Relaxed structures from a DFT study of Ag on Si's site in Si (Fd-3m)

They can include metastable forms and reference structures, such as a clean host or a free molecule. Learned potentials proposed many of the starting structures, and made any amorphous part.

The perfect supercell (Si256), relaxed in r2SCAN:
256
Lattice="-10.8885 10.8885 10.8885 10.8885 -10.8885 10.8885 10.8885 10.8885 -10.8885" pbc="T T T"
Si 9.527 9.527 -9.527
Si 10.888 8.166 -8.166
Si 8.166 10.888 -8.166
Si 9.527 6.805 -6.805
Si 6.805 9.527 -6.805
Si 5.444 5.444 -5.444
Si 10.888 5.444 -5.444
Si 8.166 8.166 -5.444
Si 5.444 10.888 -5.444
Si 4.083 4.083 -4.083
Si 9.527 4.083 -4.083
Si 14.971 4.083 -4.083
Si 6.805 6.805 -4.083
Si 12.249 6.805 -4.083
Si 4.083 9.527 -4.083
Si 9.527 9.527 -4.083
Si 6.805 12.25 -4.083
Si 4.083 14.972 -4.083
Si 5.444 2.722 -2.722
Si 10.888 2.722 -2.722
Si 16.332 2.722 -2.722
Si 2.721 5.444 -2.722
Si 8.166 5.444 -2.722
Si 13.61 5.444 -2.722
Si 5.444 8.166 -2.722
Si 10.888 8.166 -2.722
Si 2.722 10.889 -2.722
Si 8.166 10.888 -2.722
Si 5.444 13.611 -2.722
Si 2.722 16.333 -2.722
Si 4.083 1.361 -1.361
Si 9.527 1.361 -1.361
Si 14.971 1.361 -1.361
Si 1.36 4.083 -1.361
Si 6.805 4.083 -1.361
Si 12.249 4.083 -1.361
Si 4.082 6.805 -1.361
Si 9.527 6.805 -1.361
Si 1.361 9.527 -1.361
Si 6.805 9.527 -1.361
Si 4.083 12.25 -1.361
Si 1.36 14.972 -1.361
Si -0.001 0 0
Si 5.444 0 0
Si 10.888 0 0
Si 16.332 0 0
Si 2.722 2.722 0
Si 8.166 2.722 0
Si 13.61 2.722 0
Si -0.001 5.444 0
Si 5.444 5.444 0
Si 10.888 5.444 0
Si 2.721 8.166 0
Si 8.166 8.166 0
Si -0.001 10.888 0
Si 5.444 10.888 0
Si 2.722 13.611 0
Si -0.001 16.333 0
Si 4.083 -1.361 1.361
Si 9.527 -1.361 1.361
Si 14.971 -1.361 1.361
Si 1.36 1.361 1.361
Si 6.805 1.361 1.361
Si 12.249 1.361 1.361
Si 17.693 1.361 1.361
Si -1.362 4.083 1.361
Si 4.083 4.083 1.361
Si 9.527 4.083 1.361
Si 14.971 4.083 1.361
Si 1.36 6.805 1.361
Si 6.805 6.805 1.361
Si 12.249 6.805 1.361
Si -1.362 9.527 1.361
Si 4.083 9.527 1.361
Si 9.527 9.527 1.361
Si 1.36 12.25 1.361
Si 6.805 12.25 1.361
Si -1.362 14.972 1.361
Si 4.083 14.972 1.361
Si 1.36 17.694 1.361
Si 5.444 -2.722 2.722
Si 10.888 -2.722 2.722
Si 16.332 -2.722 2.722
Si 2.722 0 2.722
Si 8.166 0 2.722
Si 13.61 0 2.722
Si -0.001 2.722 2.722
Si 5.444 2.722 2.722
Si 10.888 2.722 2.722
Si 16.332 2.722 2.722
Si -2.723 5.444 2.722
Si 2.722 5.444 2.722
Si 8.166 5.444 2.722
Si 13.61 5.444 2.722
Si -0.001 8.166 2.722
Si 5.444 8.166 2.722
Si 10.888 8.166 2.722
Si -2.723 10.889 2.722
Si 2.722 10.889 2.722
Si 8.166 10.889 2.722
Si -0.001 13.611 2.722
Si 5.444 13.611 2.722
Si -2.723 16.333 2.722
Si 2.722 16.333 2.722
Si 4.083 -4.083 4.083
Si 9.527 -4.083 4.083
Si 14.971 -4.083 4.083
Si 1.361 -1.361 4.083
Si 6.805 -1.361 4.083
Si 12.249 -1.361 4.083
Si -1.362 1.361 4.083
Si 4.083 1.361 4.083
Si 9.527 1.361 4.083
Si 14.971 1.361 4.083
Si -4.084 4.083 4.083
Si 1.361 4.083 4.083
Si 6.805 4.083 4.083
Si 12.249 4.083 4.083
Si -1.362 6.805 4.083
Si 4.083 6.805 4.083
Si 9.527 6.805 4.083
Si -4.084 9.527 4.083
Si 1.36 9.527 4.083
Si 6.805 9.527 4.083
Si -1.362 12.25 4.083
Si 4.083 12.25 4.083
Si -4.084 14.972 4.083
Si 1.361 14.972 4.083
Si 5.444 -5.444 5.444
Si 10.888 -5.444 5.444
Si 2.722 -2.722 5.444
Si 8.166 -2.722 5.445
Si 13.61 -2.722 5.444
Si -0.001 0 5.444
Si 5.444 0 5.444
Si 10.888 0 5.445
Si -2.723 2.722 5.444
Si 2.722 2.722 5.444
Si 8.166 2.722 5.444
Si 13.61 2.722 5.445
Si -5.445 5.444 5.444
Si -0.001 5.444 5.444
Si 5.444 5.444 5.444
Si 10.888 5.444 5.445
Si -2.723 8.166 5.444
Si 2.722 8.166 5.444
Si 8.166 8.166 5.445
Si -5.445 10.888 5.444
Si -0.001 10.888 5.445
Si 5.444 10.889 5.445
Si -2.723 13.611 5.444
Si 2.721 13.611 5.445
Si 9.527 -6.805 6.806
Si 6.805 -4.083 6.806
Si 12.249 -4.083 6.806
Si 4.083 -1.361 6.805
Si 9.527 -1.361 6.806
Si 1.36 1.361 6.806
Si 6.805 1.361 6.806
Si 12.249 1.361 6.806
Si -1.362 4.083 6.805
Si 4.083 4.083 6.805
Si 9.527 4.083 6.806
Si -4.084 6.805 6.806
Si 1.361 6.805 6.806
Si 6.805 6.805 6.806
Si 12.249 6.805 6.806
Si -6.806 9.527 6.805
Si -1.362 9.527 6.806
Si 4.083 9.527 6.806
Si 9.527 9.527 6.806
Si -4.084 12.25 6.806
Si 1.36 12.25 6.806
Si 6.805 12.25 6.806
Si 10.888 -8.166 8.167
Si 8.166 -5.444 8.167
Si 5.444 -2.722 8.167
Si 10.888 -2.722 8.167
Si 2.722 0 8.167
Si 8.166 0 8.167
Si -0.001 2.722 8.167
Si 5.444 2.722 8.167
Si 10.888 2.722 8.167
Si -2.723 5.444 8.167
Si 2.722 5.444 8.167
Si 8.166 5.444 8.167
Si -5.445 8.166 8.167
Si -0.001 8.166 8.167
Si 5.444 8.166 8.167
Si 10.888 8.166 8.167
Si -8.167 10.888 8.167
Si -2.723 10.888 8.167
Si 2.722 10.889 8.167
Si 8.166 10.888 8.167
Si 9.527 -9.527 9.528
Si 6.805 -6.805 9.528
Si 4.083 -4.083 9.528
Si 9.527 -4.083 9.528
Si 1.36 -1.361 9.528
Si 6.805 -1.361 9.528
Si -1.362 1.361 9.528
Si 4.083 1.361 9.528
Si 9.527 1.361 9.528
Si -4.084 4.083 9.528
Si 1.361 4.083 9.528
Si 6.805 4.083 9.528
Si -6.806 6.805 9.528
Si -1.362 6.805 9.528
Si 4.083 6.805 9.528
Si 9.527 6.805 9.528
Si -9.528 9.527 9.528
Si -4.084 9.527 9.528
Si 1.361 9.527 9.528
Si 6.805 9.527 9.528
Si 8.166 -8.166 10.889
Si 5.444 -5.444 10.889
Si 2.721 -2.722 10.889
Si 8.166 -2.722 10.889
Si -0.001 0 10.889
Si 5.444 0 10.889
Si -2.723 2.722 10.889
Si 2.722 2.722 10.889
Si 8.166 2.722 10.889
Si -5.445 5.444 10.889
Si -0.001 5.444 10.889
Si 5.444 5.444 10.889
Si -8.167 8.166 10.889
Si -2.723 8.166 10.889
Si 2.722 8.166 10.889
Si 8.166 8.166 10.889
Si 6.805 -4.083 12.25
Si 4.083 -1.361 12.25
Si 1.36 1.361 12.25
Si 6.805 1.361 12.25
Si -1.362 4.083 12.25
Si 4.083 4.083 12.25
Si -4.084 6.805 12.25
Si 1.36 6.805 12.25
Si 6.805 6.805 12.25
Si 5.444 -2.722 13.611
Si 2.721 0 13.611
Si -0.001 2.722 13.611
Si 5.444 2.722 13.611
Si -2.723 5.444 13.611
Si 2.722 5.444 13.611
Si 4.083 -4.083 14.972
Si 1.36 -1.361 14.972
Si -1.362 1.361 14.972
Si 4.083 1.361 14.972
Si -4.084 4.083 14.972
Si 1.36 4.083 14.972
Si 2.722 -2.722 16.333
Si -0.001 0 16.333
Si -2.723 2.722 16.333
Si 2.721 2.722 16.333
Si 1.36 1.361 17.694

A periodic cell (AgSi255, charge +1), relaxed in r2SCAN:
256
Lattice="-10.8885 10.8885 10.8885 10.8885 -10.8885 10.8885 10.8885 10.8885 -10.8885" pbc="T T T"
Si 9.541 6.825 -6.805
Si 6.824 9.542 -6.805
Si 5.472 5.473 -5.445
Si 10.888 5.453 -5.444
Si 8.235 8.236 -5.436
Si 5.452 10.889 -5.444
Si 4.103 4.104 -4.086
Si 9.531 4.09 -4.08
Si 14.958 4.095 -4.086
Si 6.843 6.844 -4.074
Si 12.234 6.825 -4.082
Si 4.089 9.532 -4.08
Si 6.825 12.235 -4.083
Si 4.095 14.959 -4.086
Si 9.532 9.532 -3.904
Si 10.887 2.726 -2.718
Si 8.177 5.454 -2.716
Si 13.603 5.459 -2.722
Si 5.454 8.178 -2.716
Si 2.725 10.888 -2.718
Si 5.458 13.604 -2.722
Si 10.905 8.141 -2.647
Si 8.141 10.906 -2.647
Si 9.527 1.362 -1.359
Si 6.808 4.088 -1.361
Si 12.248 4.089 -1.359
Si 4.087 6.809 -1.361
Si 1.361 9.528 -1.359
Si 4.088 12.249 -1.359
Si 9.521 6.783 -1.311
Si 6.783 9.522 -1.312
Si 10.888 0 0
Si 2.735 2.736 -0.038
Si 8.165 2.723 0.002
Si 13.611 2.723 -0.002
Si 5.446 5.446 0.001
Si 10.894 5.427 0.031
Si 2.722 8.166 0.002
Si 8.164 8.164 0.027
Si -0.001 10.889 0
Si 5.426 10.895 0.03
Si 2.722 13.612 -0.001
Si 1.371 1.372 1.3
Si 17.672 1.366 1.313
Si 1.365 17.673 1.313
Si 9.526 -1.361 1.36
Si 14.977 -1.36 1.359
Si 6.799 1.36 1.359
Si 12.25 1.361 1.36
Si 4.079 4.08 1.355
Si 9.522 4.07 1.378
Si 14.976 4.08 1.362
Si 1.359 6.799 1.359
Si 6.798 6.799 1.377
Si 12.253 6.794 1.385
Si -1.361 9.527 1.36
Si 4.069 9.523 1.378
Si 9.524 9.525 1.387
Si 1.36 12.251 1.36
Si 6.793 12.254 1.385
Si -1.361 14.978 1.359
Si 4.079 14.977 1.362
Si 2.747 0.019 2.647
Si 19.03 -0.018 2.649
Si 0.018 2.747 2.647
Si -0.019 19.031 2.648
Si 5.433 -2.71 2.717
Si 10.886 -2.712 2.73
Si 16.346 -2.715 2.723
Si 8.162 0 2.719
Si 13.614 0.001 2.719
Si 5.429 2.716 2.723
Si 10.89 2.712 2.73
Si 16.342 2.71 2.717
Si -2.711 5.434 2.717
Si 2.715 5.43 2.723
Si 8.159 5.435 2.732
Si 13.619 5.431 2.735
Si -0.001 8.163 2.719
Si 5.435 8.16 2.732
Si 10.888 8.159 2.738
Si -2.713 10.887 2.73
Si 2.711 10.891 2.73
Si 8.158 10.889 2.738
Si 0 13.615 2.719
Si 5.43 13.62 2.735
Si -2.716 16.347 2.723
Si 2.709 16.343 2.717
Si 1.357 -1.355 3.903
Si -1.356 1.357 3.903
Si 9.524 -4.072 4.089
Si 14.983 -4.071 4.086
Si 4.043 -4.044 4.075
Si 6.798 -1.357 4.081
Si 12.253 -1.355 4.085
Si 4.063 1.346 4.083
Si 9.523 1.355 4.085
Si 14.978 1.357 4.081
Si -4.045 4.044 4.075
Si 1.345 4.064 4.083
Si 6.793 4.071 4.086
Si 12.252 4.073 4.089
Si -1.358 6.799 4.081
Si 4.07 6.793 4.086
Si 9.522 6.796 4.091
Si -4.073 9.525 4.089
Si 1.354 9.524 4.085
Si 6.795 9.523 4.091
Si -1.355 12.253 4.085
Si 4.072 12.253 4.089
Si -4.071 14.984 4.086
Si 1.356 14.978 4.081
Si 5.414 -5.414 5.446
Si 10.888 -5.434 5.444
Si 2.65 -2.651 5.438
Si 8.159 -2.713 5.446
Si 13.616 -2.713 5.443
Ag 0.002 0.003 5.445
Si 5.435 0 5.445
Si 10.888 0 5.445
Si -2.652 2.652 5.437
Si 8.159 2.714 5.444
Si 13.616 2.714 5.446
Si -5.415 5.415 5.446
Si -0.001 5.436 5.444
Si 5.414 5.415 5.444
Si 10.888 5.435 5.445
Si -2.714 8.16 5.446
Si 2.713 8.16 5.444
Si 8.152 8.153 5.444
Si -5.435 10.889 5.444
Si -0.001 10.889 5.445
Si 5.434 10.889 5.444
Si -2.714 13.617 5.443
Si 2.713 13.617 5.446
Si 2.65 2.651 5.451
Si 9.522 -6.795 6.798
Si 6.792 -4.071 6.803
Si 12.252 -4.072 6.8
Si 9.523 -1.355 6.804
Si 4.063 -1.346 6.806
Si 6.798 1.357 6.808
Si 12.253 1.355 6.805
Si 4.043 4.044 6.814
Si -1.347 4.064 6.806
Si 9.524 4.073 6.8
Si -4.071 6.793 6.803
Si 1.356 6.799 6.808
Si 6.784 6.785 6.802
Si 12.254 6.796 6.798
Si -6.796 9.523 6.798
Si -1.355 9.524 6.804
Si 4.072 9.525 6.8
Si 9.52 9.521 6.798
Si -4.073 12.253 6.8
Si 1.354 12.254 6.805
Si 6.795 12.254 6.798
Si 1.356 1.357 6.987
Si 8.159 -5.435 8.157
Si 13.618 -5.431 8.154
Si 5.429 -2.715 8.167
Si 10.89 -2.712 8.159
Si 2.746 -0.018 8.242
Si 8.162 0.001 8.17
Si -0.019 2.747 8.242
Si 5.433 2.71 8.172
Si 10.886 2.713 8.16
Si -2.716 5.43 8.167
Si 2.709 5.434 8.172
Si 8.157 5.431 8.154
Si 13.616 5.435 8.157
Si -5.436 8.16 8.157
Si 0 8.163 8.17
Si 5.43 8.158 8.154
Si 10.887 8.159 8.151
Si -2.713 10.891 8.159
Si 2.712 10.887 8.159
Si 8.158 10.888 8.151
Si -5.431 13.619 8.154
Si 5.434 13.617 8.157
Si 6.798 -6.799 9.512
Si 12.252 -6.794 9.504
Si 4.079 -4.08 9.534
Si 9.522 -4.07 9.511
Si 6.799 -1.36 9.53
Si 9.526 1.361 9.529
Si -4.081 4.08 9.534
Si 6.8 4.08 9.527
Si 12.253 4.071 9.512
Si -6.8 6.799 9.512
Si -1.361 6.8 9.53
Si 4.079 6.8 9.527
Si 9.523 6.794 9.504
Si -4.071 9.523 9.511
Si 1.36 9.527 9.529
Si 6.793 9.524 9.504
Si -6.794 12.253 9.504
Si 4.07 12.254 9.512
Si 1.371 -1.372 9.589
Si -1.373 1.372 9.589
Si 4.104 1.367 9.577
Si 1.366 4.105 9.577
Si 8.164 -8.164 10.862
Si 5.446 -5.446 10.888
Si 10.894 -5.427 10.859
Si 2.735 -2.736 10.927
Si 8.165 -2.723 10.887
Si -0.001 0 10.925
Si 5.46 -0.006 10.918
Si -2.736 2.736 10.927
Si 2.723 2.724 10.916
Si 8.164 2.723 10.891
Si -5.447 5.446 10.888
Si 5.442 5.442 10.889
Si 10.882 5.428 10.86
Si -0.007 5.461 10.918
Si -8.165 8.164 10.862
Si -2.724 8.166 10.887
Si 2.722 8.165 10.891
Si 8.152 8.153 10.85
Si -5.428 10.895 10.859
Si 5.427 10.882 10.859
Si 9.521 -6.783 12.201
Si 6.808 6.809 12.244
Si -6.784 9.522 12.201
Si 9.516 9.517 12.189
Si 6.808 -4.088 12.25
Si 4.094 -1.365 12.274
Si 1.363 1.364 12.276
Si 6.818 1.365 12.266
Si -1.365 4.095 12.274
Si 4.089 4.09 12.265
Si -4.089 6.809 12.25
Si 1.364 6.818 12.266
Si 5.457 -2.731 13.623
Si 2.729 0 13.627
Si -0.001 2.73 13.627
Si 5.453 2.729 13.62
Si -2.732 5.458 13.623
Si 2.728 5.454 13.62
Si 4.103 -4.104 14.976
Si 1.367 -1.368 14.979
Si -1.368 1.368 14.979
Si 4.092 1.366 14.979
Si -4.105 4.104 14.976
Si 1.365 4.093 14.979
Si 2.735 -2.736 16.334
Si -0.001 0 16.333
Si -2.737 2.736 16.334
Si 2.735 2.736 16.332
Si 1.367 1.368 17.687
Si 2.729 0.001 19.039
Si 0 2.73 19.039
Si 1.363 -1.364 20.39
Si -1.365 1.364 20.39
Si -0.001 0 21.741

The perfect supercell (Si256), relaxed in HSE06:
256
Lattice="-10.8781 10.8781 10.8781 10.8781 -10.8781 10.8781 10.8781 10.8781 -10.8781" pbc="T T T"
Si 9.518 9.518 -9.518
Si 10.877 8.159 -8.158
Si 8.158 10.878 -8.158
Si 9.518 6.799 -6.799
Si 6.798 9.518 -6.799
Si 5.439 5.439 -5.439
Si 10.878 5.439 -5.439
Si 8.158 8.158 -5.439
Si 5.439 10.878 -5.439
Si 4.079 4.079 -4.079
Si 9.518 4.079 -4.079
Si 14.957 4.079 -4.079
Si 6.798 6.799 -4.079
Si 12.237 6.799 -4.079
Si 4.079 9.518 -4.079
Si 9.518 9.518 -4.079
Si 6.798 12.238 -4.079
Si 4.079 14.957 -4.079
Si 5.438 2.72 -2.719
Si 10.878 2.72 -2.719
Si 16.317 2.72 -2.719
Si 2.719 5.439 -2.719
Si 8.158 5.439 -2.719
Si 13.597 5.439 -2.719
Si 5.438 8.159 -2.719
Si 10.878 8.159 -2.719
Si 2.719 10.878 -2.719
Si 8.158 10.878 -2.719
Si 5.438 13.598 -2.719
Si 2.719 16.317 -2.719
Si 4.079 1.36 -1.36
Si 9.518 1.36 -1.359
Si 14.957 1.36 -1.36
Si 1.359 4.079 -1.36
Si 6.798 4.079 -1.36
Si 12.237 4.079 -1.359
Si 4.079 6.799 -1.359
Si 9.518 6.799 -1.359
Si 1.359 9.518 -1.36
Si 6.798 9.518 -1.36
Si 4.079 12.238 -1.359
Si 1.359 14.957 -1.36
Si -0.001 0 0
Si 5.439 0 0
Si 10.878 0 0
Si 16.317 0 0
Si 2.719 2.72 0
Si 8.158 2.719 0
Si 13.597 2.72 0
Si -0.001 5.439 0
Si 5.439 5.439 0
Si 10.878 5.439 0
Si 2.719 8.159 0
Si 8.158 8.159 0
Si -0.001 10.878 0
Si 5.439 10.878 0
Si 2.719 13.598 0
Si -0.001 16.317 0
Si 4.079 -1.36 1.36
Si 9.518 -1.36 1.36
Si 14.957 -1.36 1.36
Si 1.359 1.36 1.36
Si 6.798 1.36 1.36
Si 12.237 1.36 1.36
Si 17.676 1.36 1.36
Si -1.36 4.079 1.36
Si 4.079 4.079 1.36
Si 9.518 4.079 1.36
Si 14.957 4.079 1.36
Si 1.359 6.799 1.36
Si 6.798 6.799 1.36
Si 12.237 6.799 1.36
Si -1.36 9.518 1.36
Si 4.079 9.518 1.36
Si 9.518 9.518 1.36
Si 1.359 12.238 1.36
Si 6.798 12.238 1.36
Si -1.36 14.957 1.36
Si 4.079 14.957 1.36
Si 1.359 17.677 1.36
Si 5.439 -2.719 2.72
Si 10.878 -2.72 2.72
Si 16.317 -2.72 2.72
Si 2.719 0 2.72
Si 8.158 0 2.72
Si 13.597 0 2.72
Si -0.001 2.72 2.72
Si 5.438 2.72 2.72
Si 10.878 2.72 2.72
Si 16.317 2.72 2.72
Si -2.72 5.439 2.72
Si 2.719 5.439 2.72
Si 8.158 5.439 2.72
Si 13.597 5.439 2.72
Si -0.001 8.159 2.72
Si 5.438 8.159 2.72
Si 10.877 8.159 2.72
Si -2.72 10.878 2.72
Si 2.719 10.878 2.72
Si 8.158 10.878 2.72
Si -0.001 13.598 2.72
Si 5.438 13.598 2.72
Si -2.72 16.317 2.72
Si 2.719 16.317 2.72
Si 4.079 -4.079 4.079
Si 9.518 -4.079 4.08
Si 14.957 -4.079 4.08
Si 1.359 -1.36 4.079
Si 6.798 -1.36 4.079
Si 12.237 -1.36 4.08
Si -1.36 1.36 4.08
Si 4.079 1.36 4.08
Si 9.518 1.36 4.08
Si 14.957 1.36 4.08
Si -4.08 4.079 4.08
Si 1.359 4.079 4.079
Si 6.798 4.079 4.08
Si 12.237 4.079 4.08
Si -1.36 6.799 4.08
Si 4.079 6.799 4.08
Si 9.518 6.799 4.08
Si -4.08 9.518 4.079
Si 1.359 9.518 4.08
Si 6.798 9.518 4.08
Si -1.36 12.238 4.08
Si 4.079 12.238 4.08
Si -4.08 14.957 4.08
Si 1.359 14.957 4.08
Si 5.438 -5.439 5.439
Si 10.878 -5.439 5.439
Si 2.719 -2.72 5.439
Si 8.158 -2.72 5.439
Si 13.597 -2.72 5.439
Si -0.001 0 5.439
Si 5.439 0 5.439
Si 10.878 0 5.439
Si -2.72 2.719 5.439
Si 2.719 2.719 5.439
Si 8.158 2.72 5.439
Si 13.597 2.719 5.439
Si -5.44 5.439 5.439
Si 0 5.439 5.439
Si 5.439 5.439 5.439
Si 10.878 5.439 5.439
Si -2.72 8.159 5.439
Si 2.719 8.159 5.439
Si 8.158 8.159 5.439
Si -5.44 10.878 5.439
Si -0.001 10.878 5.439
Si 5.439 10.878 5.439
Si -2.72 13.598 5.439
Si 2.719 13.598 5.439
Si 9.518 -6.799 6.799
Si 6.798 -4.079 6.799
Si 12.237 -4.079 6.799
Si 4.079 -1.36 6.799
Si 9.518 -1.36 6.799
Si 1.359 1.36 6.799
Si 6.798 1.36 6.799
Si 12.237 1.36 6.799
Si -1.36 4.079 6.799
Si 4.079 4.079 6.799
Si 9.518 4.079 6.799
Si -4.08 6.799 6.799
Si 1.359 6.799 6.799
Si 6.798 6.799 6.799
Si 12.237 6.799 6.799
Si -6.799 9.518 6.799
Si -1.36 9.518 6.799
Si 4.079 9.518 6.799
Si 9.518 9.518 6.799
Si -4.08 12.238 6.799
Si 1.359 12.238 6.799
Si 6.798 12.238 6.799
Si 10.877 -8.159 8.159
Si 8.158 -5.439 8.159
Si 5.438 -2.719 8.159
Si 10.877 -2.719 8.159
Si 2.719 0 8.159
Si 8.158 0 8.159
Si -0.001 2.72 8.159
Si 5.438 2.72 8.159
Si 10.877 2.72 8.159
Si -2.72 5.439 8.159
Si 2.719 5.439 8.159
Si 8.158 5.439 8.159
Si -5.44 8.159 8.159
Si -0.001 8.159 8.159
Si 5.438 8.159 8.159
Si 10.878 8.159 8.159
Si -8.159 10.878 8.159
Si -2.72 10.878 8.159
Si 2.719 10.878 8.159
Si 8.158 10.878 8.159
Si 9.518 -9.518 9.519
Si 6.798 -6.799 9.519
Si 4.079 -4.079 9.519
Si 9.518 -4.079 9.519
Si 1.359 -1.36 9.519
Si 6.798 -1.36 9.519
Si -1.36 1.36 9.519
Si 4.079 1.36 9.519
Si 9.518 1.36 9.519
Si -4.08 4.079 9.519
Si 1.359 4.079 9.519
Si 6.798 4.079 9.519
Si -6.799 6.799 9.519
Si -1.36 6.799 9.519
Si 4.079 6.799 9.519
Si 9.518 6.799 9.519
Si -9.519 9.518 9.519
Si -4.08 9.518 9.519
Si 1.359 9.518 9.519
Si 6.798 9.518 9.519
Si 8.158 -8.159 10.878
Si 5.438 -5.439 10.878
Si 2.719 -2.72 10.878
Si 8.158 -2.72 10.878
Si -0.001 0 10.878
Si 5.438 0 10.878
Si -2.72 2.719 10.878
Si 2.719 2.72 10.878
Si 8.158 2.719 10.878
Si -5.44 5.439 10.878
Si -0.001 5.439 10.878
Si 5.439 5.439 10.878
Si -8.159 8.158 10.878
Si -2.72 8.159 10.878
Si 2.719 8.159 10.878
Si 8.158 8.159 10.878
Si 6.798 -4.079 12.238
Si 4.079 -1.36 12.238
Si 1.359 1.36 12.238
Si 6.798 1.36 12.238
Si -1.36 4.079 12.238
Si 4.079 4.079 12.238
Si -4.08 6.799 12.238
Si 1.359 6.799 12.238
Si 6.798 6.799 12.238
Si 5.438 -2.719 13.598
Si 2.719 0 13.598
Si -0.001 2.72 13.598
Si 5.438 2.719 13.598
Si -2.72 5.439 13.598
Si 2.719 5.439 13.598
Si 4.079 -4.079 14.958
Si 1.359 -1.36 14.958
Si -1.36 1.36 14.958
Si 4.079 1.36 14.958
Si -4.08 4.079 14.958
Si 1.359 4.079 14.958
Si 2.719 -2.72 16.317
Si -0.001 0 16.317
Si -2.72 2.72 16.317
Si 2.719 2.719 16.317
Si 1.359 1.36 17.677
